Relaxed structures from a DFT study of the reaction C2H2(g) → C2H2* (addition to dangling bonds; one C atom bonds to each site) at two neighbouring atoms of a step's edge (bare C and bare C) on otherwise H-covered 4H-SiC(0001) with bilayer steps

They can include metastable forms and reference structures, such as a clean host or a free molecule. Learned potentials proposed many of the starting structures, and made any amorphous part.

A slab (C80H62Si80, net moment 2 μB), relaxed in r2SCAN+rVV10 with the first 96 atoms held:
222
Lattice="12.2996 0 0 0 21.3035 0 0 0 22.5" pbc="T T F"
H 0 1.775 6
H 3.075 1.775 6
H 6.15 1.775 6
H 9.225 1.775 6
H 1.537 4.438 6
H 4.612 4.438 6
H 7.687 4.438 6
H 10.762 4.438 6
H 0 7.101 6
H 3.075 7.101 6
H 6.15 7.101 6
H 9.225 7.101 6
H 1.537 9.764 6
H 4.612 9.764 6
H 7.687 9.764 6
H 10.762 9.764 6
H 0 12.427 6
H 3.075 12.427 6
H 6.15 12.427 6
H 9.225 12.427 6
H 1.537 15.09 6
H 4.612 15.09 6
H 7.687 15.09 6
H 10.762 15.09 6
H 0 17.753 6
H 3.075 17.753 6
H 6.15 17.753 6
H 9.225 17.753 6
H 1.537 20.416 6
H 4.612 20.416 6
H 7.687 20.416 6
H 10.762 20.416 6
C 0 1.775 7.08
C 3.075 1.775 7.08
C 6.15 1.775 7.08
C 9.225 1.775 7.08
C 1.537 4.438 7.08
C 4.612 4.438 7.08
C 7.687 4.438 7.08
C 10.762 4.438 7.08
C 0 7.101 7.08
C 3.075 7.101 7.08
C 6.15 7.101 7.08
C 9.225 7.101 7.08
C 1.537 9.764 7.08
C 4.612 9.764 7.08
C 7.687 9.764 7.08
C 10.762 9.764 7.08
C 0 12.427 7.08
C 3.075 12.427 7.08
C 6.15 12.427 7.08
C 9.225 12.427 7.08
C 1.537 15.09 7.08
C 4.612 15.09 7.08
C 7.687 15.09 7.08
C 10.762 15.09 7.08
C 0 17.753 7.08
C 3.075 17.753 7.08
C 6.15 17.753 7.08
C 9.225 17.753 7.08
C 1.537 20.416 7.08
C 4.612 20.416 7.08
C 7.687 20.416 7.08
C 10.762 20.416 7.08
Si 0 0 7.707
Si 3.075 0 7.707
Si 6.15 0 7.707
Si 9.225 0 7.707
Si 1.537 2.663 7.707
Si 4.612 2.663 7.707
Si 7.687 2.663 7.707
Si 10.762 2.663 7.707
Si 0 5.326 7.707
Si 3.075 5.326 7.707
Si 6.15 5.326 7.707
Si 9.225 5.326 7.707
Si 1.537 7.989 7.707
Si 4.612 7.989 7.707
Si 7.687 7.989 7.707
Si 10.762 7.989 7.707
Si 0 10.652 7.707
Si 3.075 10.652 7.707
Si 6.15 10.652 7.707
Si 9.225 10.652 7.707
Si 1.537 13.315 7.707
Si 4.612 13.315 7.707
Si 7.687 13.315 7.707
Si 10.762 13.315 7.707
Si 0 15.978 7.707
Si 3.075 15.978 7.707
Si 6.15 15.978 7.707
Si 9.225 15.978 7.707
Si 1.537 18.641 7.707
Si 4.612 18.641 7.707
Si 7.687 18.641 7.707
Si 10.762 18.641 7.707
C 0 0.006 9.546
C 3.075 0.007 9.546
C 6.15 0.007 9.546
C 9.225 0.007 9.546
C 1.537 2.65 9.578
C 10.762 2.649 9.578
C 4.612 2.65 9.579
C 7.687 2.65 9.579
C 0 5.298 9.601
C 3.074 5.298 9.603
C 6.15 5.298 9.604
C 9.225 5.298 9.603
C 1.537 7.969 9.604
C 4.612 7.963 9.599
C 7.687 7.963 9.6
C 10.762 7.969 9.604
C 0 10.645 9.609
C 3.073 10.646 9.606
C 6.15 10.647 9.604
C 9.227 10.646 9.606
C 1.538 13.32 9.596
C 4.613 13.32 9.597
C 7.687 13.32 9.597
C 10.761 13.32 9.596
C 0 15.994 9.6
C 3.075 15.995 9.6
C 6.15 15.994 9.6
C 9.225 15.994 9.6
C 1.538 18.677 9.649
C 4.612 18.677 9.649
C 7.687 18.677 9.65
C 10.762 18.677 9.649
Si 0 1.756 10.172
Si 3.075 1.757 10.172
Si 6.15 1.757 10.172
Si 9.225 1.757 10.172
Si 1.537 4.4 10.231
Si 4.612 4.402 10.232
Si 7.688 4.402 10.232
Si 10.763 4.4 10.231
Si 0 7.066 10.235
Si 3.073 7.067 10.238
Si 6.15 7.068 10.241
Si 9.226 7.067 10.238
Si 1.537 9.745 10.244
Si 10.762 9.745 10.244
Si 4.612 9.754 10.231
Si 7.687 9.754 10.23
Si 0 12.43 10.207
Si 3.076 12.428 10.211
Si 6.15 12.427 10.216
Si 9.223 12.428 10.211
Si 1.538 15.101 10.214
Si 4.613 15.1 10.215
Si 7.687 15.1 10.215
Si 10.762 15.101 10.214
Si 0 17.771 10.244
Si 3.075 17.771 10.245
Si 6.15 17.771 10.245
Si 9.225 17.771 10.245
Si 1.538 20.496 10.257
Si 4.613 20.497 10.257
Si 7.687 20.497 10.257
Si 10.762 20.496 10.257
H 3.08 12.449 11.703
H 6.15 12.436 11.707
H 9.22 12.449 11.703
H 0 12.463 11.698
H 1.537 15.094 11.704
H 4.613 15.095 11.705
H 7.687 15.095 11.705
H 10.762 15.094 11.704
H 0 17.736 11.736
H 3.075 17.736 11.736
H 6.15 17.736 11.736
H 9.225 17.736 11.736
C 0 1.586 12.048
C 3.075 1.587 12.048
C 6.15 1.589 12.048
C 9.225 1.587 12.048
C 1.536 4.292 12.118
C 4.611 4.294 12.12
C 7.689 4.294 12.12
C 10.764 4.292 12.118
C 0 6.993 12.122
C 3.067 6.989 12.128
C 6.15 6.984 12.133
C 9.232 6.989 12.128
C 4.607 9.504 12.061
C 7.692 9.503 12.061
C 1.532 9.643 12.12
C 10.768 9.643 12.12
Si 1.538 0.518 12.347
Si 4.613 0.52 12.347
Si 7.687 0.52 12.347
Si 10.762 0.518 12.347
H 1.527 10.658 12.542
H 10.773 10.658 12.542
Si 0 3.36 12.72
Si 3.074 3.362 12.72
Si 6.15 3.364 12.721
Si 9.226 3.362 12.72
Si 1.531 6.082 12.739
Si 4.606 6.085 12.743
Si 7.694 6.085 12.743
Si 10.768 6.082 12.739
Si 0 8.77 12.751
Si 3.061 8.78 12.761
Si 6.15 8.792 12.772
Si 9.239 8.779 12.761
H 1.538 21.201 13.698
H 4.613 21.203 13.699
H 7.687 21.203 13.699
H 10.762 21.201 13.698
H 0 3.348 14.21
H 3.073 3.35 14.211
H 9.226 3.35 14.211
H 6.15 3.352 14.211
H 1.528 6.089 14.23
H 4.603 6.09 14.234
H 7.697 6.09 14.234
H 10.771 6.089 14.23
H 0 8.771 14.241
H 3.077 8.788 14.25
H 9.223 8.788 14.25
H 6.15 8.804 14.259

A slab (C82H64Si80, net moment 2 μB), relaxed in r2SCAN+rVV10 with the first 96 atoms held:
226
Lattice="12.2996 0 0 0 21.3035 0 0 0 22.5" pbc="T T F"
H 0 1.775 6
H 3.075 1.775 6
H 6.15 1.775 6
H 9.225 1.775 6
H 1.537 4.438 6
H 4.612 4.438 6
H 7.687 4.438 6
H 10.762 4.438 6
H 0 7.101 6
H 3.075 7.101 6
H 6.15 7.101 6
H 9.225 7.101 6
H 1.537 9.764 6
H 4.612 9.764 6
H 7.687 9.764 6
H 10.762 9.764 6
H 0 12.427 6
H 3.075 12.427 6
H 6.15 12.427 6
H 9.225 12.427 6
H 1.537 15.09 6
H 4.612 15.09 6
H 7.687 15.09 6
H 10.762 15.09 6
H 0 17.753 6
H 3.075 17.753 6
H 6.15 17.753 6
H 9.225 17.753 6
H 1.537 20.416 6
H 4.612 20.416 6
H 7.687 20.416 6
H 10.762 20.416 6
C 0 1.775 7.08
C 3.075 1.775 7.08
C 6.15 1.775 7.08
C 9.225 1.775 7.08
C 1.537 4.438 7.08
C 4.612 4.438 7.08
C 7.687 4.438 7.08
C 10.762 4.438 7.08
C 0 7.101 7.08
C 3.075 7.101 7.08
C 6.15 7.101 7.08
C 9.225 7.101 7.08
C 1.537 9.764 7.08
C 4.612 9.764 7.08
C 7.687 9.764 7.08
C 10.762 9.764 7.08
C 0 12.427 7.08
C 3.075 12.427 7.08
C 6.15 12.427 7.08
C 9.225 12.427 7.08
C 1.537 15.09 7.08
C 4.612 15.09 7.08
C 7.687 15.09 7.08
C 10.762 15.09 7.08
C 0 17.753 7.08
C 3.075 17.753 7.08
C 6.15 17.753 7.08
C 9.225 17.753 7.08
C 1.537 20.416 7.08
C 4.612 20.416 7.08
C 7.687 20.416 7.08
C 10.762 20.416 7.08
Si 0 0 7.707
Si 3.075 0 7.707
Si 6.15 0 7.707
Si 9.225 0 7.707
Si 1.537 2.663 7.707
Si 4.612 2.663 7.707
Si 7.687 2.663 7.707
Si 10.762 2.663 7.707
Si 0 5.326 7.707
Si 3.075 5.326 7.707
Si 6.15 5.326 7.707
Si 9.225 5.326 7.707
Si 1.537 7.989 7.707
Si 4.612 7.989 7.707
Si 7.687 7.989 7.707
Si 10.762 7.989 7.707
Si 0 10.652 7.707
Si 3.075 10.652 7.707
Si 6.15 10.652 7.707
Si 9.225 10.652 7.707
Si 1.537 13.315 7.707
Si 4.612 13.315 7.707
Si 7.687 13.315 7.707
Si 10.762 13.315 7.707
Si 0 15.978 7.707
Si 3.075 15.978 7.707
Si 6.15 15.978 7.707
Si 9.225 15.978 7.707
Si 1.537 18.641 7.707
Si 4.612 18.641 7.707
Si 7.687 18.641 7.707
Si 10.762 18.641 7.707
C 0 0.006 9.546
C 3.075 0.007 9.546
C 6.15 0.007 9.546
C 9.225 0.007 9.546
C 1.537 2.65 9.579
C 10.762 2.65 9.578
C 4.612 2.651 9.579
C 7.687 2.651 9.579
C 0 5.298 9.602
C 3.074 5.298 9.603
C 6.15 5.299 9.604
C 9.225 5.298 9.602
C 1.537 7.969 9.604
C 4.612 7.963 9.6
C 7.687 7.963 9.599
C 10.762 7.97 9.604
C 0 10.645 9.609
C 3.073 10.646 9.607
C 6.151 10.647 9.605
C 9.226 10.646 9.606
C 1.539 13.32 9.597
C 4.613 13.32 9.597
C 7.687 13.32 9.597
C 10.762 13.321 9.595
C 0 15.994 9.6
C 3.075 15.994 9.6
C 6.15 15.994 9.6
C 9.225 15.994 9.6
C 1.538 18.677 9.649
C 4.613 18.677 9.649
C 7.687 18.677 9.649
C 10.762 18.677 9.649
Si 0 1.756 10.172
Si 3.075 1.757 10.172
Si 6.15 1.758 10.172
Si 9.225 1.757 10.172
Si 1.537 4.401 10.231
Si 4.612 4.402 10.232
Si 7.688 4.402 10.232
Si 10.762 4.401 10.23
Si -0.001 7.067 10.235
Si 3.073 7.067 10.238
Si 6.15 7.069 10.242
Si 9.226 7.067 10.237
Si 1.537 9.745 10.244
Si 10.761 9.745 10.247
Si 4.612 9.754 10.231
Si 7.689 9.753 10.233
Si -0.001 12.43 10.207
Si 3.076 12.428 10.211
Si 6.15 12.427 10.21
Si 9.225 12.428 10.211
Si 1.537 15.1 10.214
Si 4.613 15.1 10.214
Si 7.687 15.1 10.215
Si 10.762 15.1 10.215
Si 0 17.771 10.245
Si 3.075 17.772 10.245
Si 6.15 17.771 10.245
Si 9.225 17.771 10.245
Si 1.538 20.496 10.257
Si 4.613 20.497 10.257
Si 7.687 20.497 10.257
Si 10.762 20.496 10.257
H 3.081 12.449 11.703
H 6.146 12.438 11.703
H 9.225 12.451 11.7
H 12.298 12.464 11.699
H 1.538 15.094 11.705
H 4.613 15.094 11.705
H 7.687 15.092 11.705
H 10.761 15.092 11.705
H 0 17.736 11.736
H 3.075 17.736 11.736
H 6.15 17.735 11.736
H 9.225 17.736 11.736
C 0 1.586 12.048
C 3.075 1.588 12.048
C 6.15 1.589 12.048
C 9.225 1.588 12.048
C 1.536 4.292 12.118
C 4.611 4.295 12.12
C 7.688 4.295 12.119
C 10.764 4.292 12.118
C -0.001 6.995 12.123
C 3.067 6.989 12.128
C 6.149 6.984 12.134
C 9.232 6.989 12.124
C 4.608 9.504 12.062
C 7.692 9.505 12.065
C 1.532 9.644 12.12
C 10.765 9.644 12.122
Si 1.538 0.518 12.347
Si 4.613 0.52 12.347
Si 7.687 0.52 12.347
Si 10.762 0.518 12.347
H 1.528 10.659 12.54
H 10.756 10.659 12.546
Si 0 3.36 12.72
Si 3.073 3.363 12.72
Si 6.15 3.365 12.721
Si 9.226 3.363 12.72
Si 1.531 6.083 12.739
Si 4.606 6.085 12.744
Si 7.695 6.086 12.742
Si 10.766 6.083 12.737
Si 3.061 8.78 12.76
Si 6.151 8.791 12.774
Si 9.238 8.779 12.767
Si 12.297 8.774 12.751
H 1.538 21.201 13.698
H 4.613 21.203 13.698
H 7.687 21.203 13.699
H 10.762 21.201 13.698
H 7.412 12.178 13.753
H 0 3.348 14.21
H 3.073 3.35 14.211
H 6.15 3.352 14.211
H 9.226 3.35 14.21
H 1.528 6.089 14.23
H 4.602 6.09 14.235
H 7.699 6.091 14.233
H 10.768 6.089 14.229
H 0.001 8.776 14.243
H 3.076 8.789 14.25
H 6.147 8.805 14.261
H 9.228 8.75 14.253
C 8.289 11.987 14.325
C 9.279 11.782 14.969
H 10.152 11.596 15.547

A slab (C82H64Si80, net moment 2 μB), relaxed in r2SCAN+rVV10 with the first 96 atoms held:
226
Lattice="12.2996 0 0 0 21.3035 0 0 0 22.5" pbc="T T F"
H 0 1.775 6
H 3.075 1.775 6
H 6.15 1.775 6
H 9.225 1.775 6
H 1.537 4.438 6
H 4.612 4.438 6
H 7.687 4.438 6
H 10.762 4.438 6
H 0 7.101 6
H 3.075 7.101 6
H 6.15 7.101 6
H 9.225 7.101 6
H 1.537 9.764 6
H 4.612 9.764 6
H 7.687 9.764 6
H 10.762 9.764 6
H 0 12.427 6
H 3.075 12.427 6
H 6.15 12.427 6
H 9.225 12.427 6
H 1.537 15.09 6
H 4.612 15.09 6
H 7.687 15.09 6
H 10.762 15.09 6
H 0 17.753 6
H 3.075 17.753 6
H 6.15 17.753 6
H 9.225 17.753 6
H 1.537 20.416 6
H 4.612 20.416 6
H 7.687 20.416 6
H 10.762 20.416 6
C 0 1.775 7.08
C 3.075 1.775 7.08
C 6.15 1.775 7.08
C 9.225 1.775 7.08
C 1.537 4.438 7.08
C 4.612 4.438 7.08
C 7.687 4.438 7.08
C 10.762 4.438 7.08
C 0 7.101 7.08
C 3.075 7.101 7.08
C 6.15 7.101 7.08
C 9.225 7.101 7.08
C 1.537 9.764 7.08
C 4.612 9.764 7.08
C 7.687 9.764 7.08
C 10.762 9.764 7.08
C 0 12.427 7.08
C 3.075 12.427 7.08
C 6.15 12.427 7.08
C 9.225 12.427 7.08
C 1.537 15.09 7.08
C 4.612 15.09 7.08
C 7.687 15.09 7.08
C 10.762 15.09 7.08
C 0 17.753 7.08
C 3.075 17.753 7.08
C 6.15 17.753 7.08
C 9.225 17.753 7.08
C 1.537 20.416 7.08
C 4.612 20.416 7.08
C 7.687 20.416 7.08
C 10.762 20.416 7.08
Si 0 0 7.707
Si 3.075 0 7.707
Si 6.15 0 7.707
Si 9.225 0 7.707
Si 1.537 2.663 7.707
Si 4.612 2.663 7.707
Si 7.687 2.663 7.707
Si 10.762 2.663 7.707
Si 0 5.326 7.707
Si 3.075 5.326 7.707
Si 6.15 5.326 7.707
Si 9.225 5.326 7.707
Si 1.537 7.989 7.707
Si 4.612 7.989 7.707
Si 7.687 7.989 7.707
Si 10.762 7.989 7.707
Si 0 10.652 7.707
Si 3.075 10.652 7.707
Si 6.15 10.652 7.707
Si 9.225 10.652 7.707
Si 1.537 13.315 7.707
Si 4.612 13.315 7.707
Si 7.687 13.315 7.707
Si 10.762 13.315 7.707
Si 0 15.978 7.707
Si 3.075 15.978 7.707
Si 6.15 15.978 7.707
Si 9.225 15.978 7.707
Si 1.537 18.641 7.707
Si 4.612 18.641 7.707
Si 7.687 18.641 7.707
Si 10.762 18.641 7.707
C 0 0.006 9.546
C 3.075 0.007 9.546
C 6.15 0.007 9.546
C 9.225 0.006 9.546
C 1.537 2.65 9.578
C 10.762 2.65 9.578
C 4.612 2.651 9.579
C 7.688 2.65 9.579
C 0 5.298 9.601
C 3.074 5.298 9.603
C 6.15 5.298 9.603
C 9.225 5.298 9.603
C 1.538 7.97 9.604
C 4.612 7.963 9.599
C 7.687 7.963 9.599
C 10.762 7.969 9.604
C 0 10.645 9.609
C 3.073 10.646 9.607
C 6.15 10.647 9.604
C 9.226 10.646 9.607
C 1.538 13.32 9.596
C 4.613 13.32 9.597
C 7.687 13.32 9.595
C 10.761 13.32 9.596
C 0 15.994 9.6
C 3.075 15.994 9.6
C 6.15 15.994 9.6
C 9.225 15.994 9.6
C 1.538 18.677 9.649
C 4.613 18.677 9.649
C 7.687 18.677 9.649
C 10.762 18.677 9.649
Si 0 1.756 10.172
Si 3.075 1.757 10.172
Si 6.15 1.757 10.172
Si 9.225 1.757 10.172
Si 1.537 4.401 10.231
Si 4.612 4.402 10.231
Si 7.687 4.402 10.231
Si 10.762 4.401 10.231
Si 0 7.067 10.235
Si 3.074 7.068 10.239
Si 6.15 7.068 10.24
Si 9.226 7.068 10.238
Si 1.537 9.745 10.245
Si 10.762 9.745 10.244
Si 4.614 9.753 10.234
Si 7.686 9.754 10.233
Si -0.001 12.429 10.206
Si 3.077 12.428 10.204
Si 6.152 12.427 10.215
Si 9.223 12.428 10.212
Si 1.538 15.101 10.214
Si 4.613 15.1 10.214
Si 7.687 15.099 10.215
Si 10.762 15.1 10.214
Si 0 17.771 10.245
Si 3.075 17.772 10.245
Si 6.15 17.771 10.245
Si 9.225 17.771 10.245
Si 1.538 20.496 10.257
Si 4.613 20.497 10.257
Si 7.687 20.497 10.257
Si 10.762 20.496 10.257
H 6.156 12.44 11.703
H 9.219 12.45 11.703
H 0.001 12.464 11.699
H 3.073 12.451 11.698
H 1.539 15.092 11.705
H 4.612 15.091 11.705
H 7.687 15.093 11.706
H 10.763 15.094 11.705
H 0 17.735 11.736
H 3.075 17.735 11.736
H 6.15 17.736 11.737
H 9.225 17.736 11.736
C 0 1.586 12.048
C 3.075 1.588 12.048
C 6.15 1.589 12.048
C 9.225 1.587 12.048
C 1.536 4.292 12.118
C 4.611 4.295 12.119
C 7.689 4.294 12.119
C 10.763 4.292 12.118
C 0 6.993 12.123
C 3.067 6.99 12.128
C 6.15 6.985 12.128
C 9.232 6.989 12.128
C 4.607 9.506 12.065
C 7.69 9.504 12.065
C 1.532 9.643 12.122
C 10.767 9.643 12.121
Si 1.538 0.518 12.347
Si 4.613 0.52 12.347
Si 7.687 0.52 12.347
Si 10.762 0.518 12.347
H 1.523 10.658 12.543
H 10.773 10.658 12.541
Si 0 3.36 12.72
Si 3.074 3.363 12.72
Si 6.15 3.365 12.72
Si 9.226 3.362 12.72
Si 1.532 6.082 12.739
Si 4.608 6.087 12.741
Si 7.691 6.086 12.741
Si 10.768 6.082 12.739
Si 0 8.77 12.751
Si 3.062 8.781 12.765
Si 6.148 8.792 12.778
Si 9.237 8.781 12.76
H 4.358 12.45 13.672
H 1.538 21.201 13.698
H 4.613 21.203 13.699
H 7.687 21.203 13.699
H 10.762 21.201 13.698
H 0 3.348 14.21
H 9.226 3.35 14.21
H 3.074 3.35 14.21
H 6.15 3.352 14.211
H 1.528 6.088 14.23
H 4.607 6.091 14.233
H 7.693 6.091 14.233
H 10.771 6.088 14.23
H 12.298 8.771 14.242
H 3.074 8.788 14.253
H 6.153 8.758 14.262
H 9.223 8.79 14.251
C 5.112 12.056 14.31
C 5.973 11.624 15.024
H 6.73 11.237 15.662
